Relaxed surfaces of CdPSb (Pna21)

Miller indices refer to the conventional cell with roughly a = 10.7 Å, b = 5.8 Å, c = 5.6 Å. A slab's termination, or an adsorbate's site, needn't be the most stable one. Unless it was free, the lattice is the bulk crystal's, which may come from another functional.

A (100) slab (8 Cd, 8 P and 8 Sb atoms), relaxed in r2SCAN+rVV10:
24
Lattice="5.6788 0 0 0 5.8483 0 0 0 33.4188" pbc="T T F"
P 2.216 3.191 7.351
Cd 3.973 4.963 7.711
Sb 3.318 1.564 8.873
Sb 0.665 4.348 9.001
P 5.188 2.55 10.302
Cd 1.335 0.769 10.719
Cd 4.201 3.685 12.356
P 2.362 5.473 12.749
Sb 3.384 1.486 14.062
Sb 0.544 4.419 14.18
P 5.196 0.427 15.495
Cd 1.351 2.216 15.877
Cd 4.191 5.14 17.542
P 2.356 3.351 17.924
Sb 3.383 1.495 19.239
Sb 0.545 4.41 19.357
P 5.201 2.549 20.67
Cd 1.361 0.761 21.063
Cd 4.175 3.693 22.7
P 2.349 5.474 23.116
Sb 3.504 1.424 24.418
Sb 0.479 4.488 24.545
Cd 1.134 2.039 25.708
P 5.055 0.267 26.068

A (201) slab (12 Cd, 12 P and 12 Sb atoms), relaxed in r2SCAN+rVV10 with the first 12 atoms held:
36
Lattice="5.8483 0 0 0 15.3683 0 0 0 23.8597" pbc="T T F"
Sb 4.393 0.366 11.016
Sb 4.38 8.05 11.016
P 3.324 5.745 11.179
P 5.448 13.429 11.179
P 0.4 2.011 11.298
P 2.524 9.695 11.298
Cd 5.115 4.134 12.134
Cd 3.657 11.818 12.134
Cd 2.191 0.912 12.814
Sb 1.469 5.874 12.844
Cd 0.733 8.596 12.814
Sb 1.455 13.558 12.844
Sb 4.377 4.413 7.181
Sb 4.396 12.097 7.181
P 5.502 2.199 7.284
P 3.271 9.883 7.284
P 0.12 6.051 7.807
P 2.804 13.736 7.807
Cd 3.788 0.627 8.266
Cd 4.985 8.311 8.266
Sb 1.479 2.265 8.975
Sb 1.445 9.949 8.975
Cd 1.977 5.023 9.146
Cd 0.947 12.707 9.146
Sb 4.365 3.808 14.818
Sb 4.407 11.492 14.818
P 3.364 1.479 15.003
P 5.408 9.163 15.003
P 2.553 5.493 15.135
P 0.371 13.177 15.135
Cd 5.584 0.313 15.646
Cd 3.188 7.997 15.646
Cd 0.94 3.824 16.273
Cd 1.985 11.508 16.273
Sb 1.902 1.382 17.101
Sb 1.023 9.066 17.101
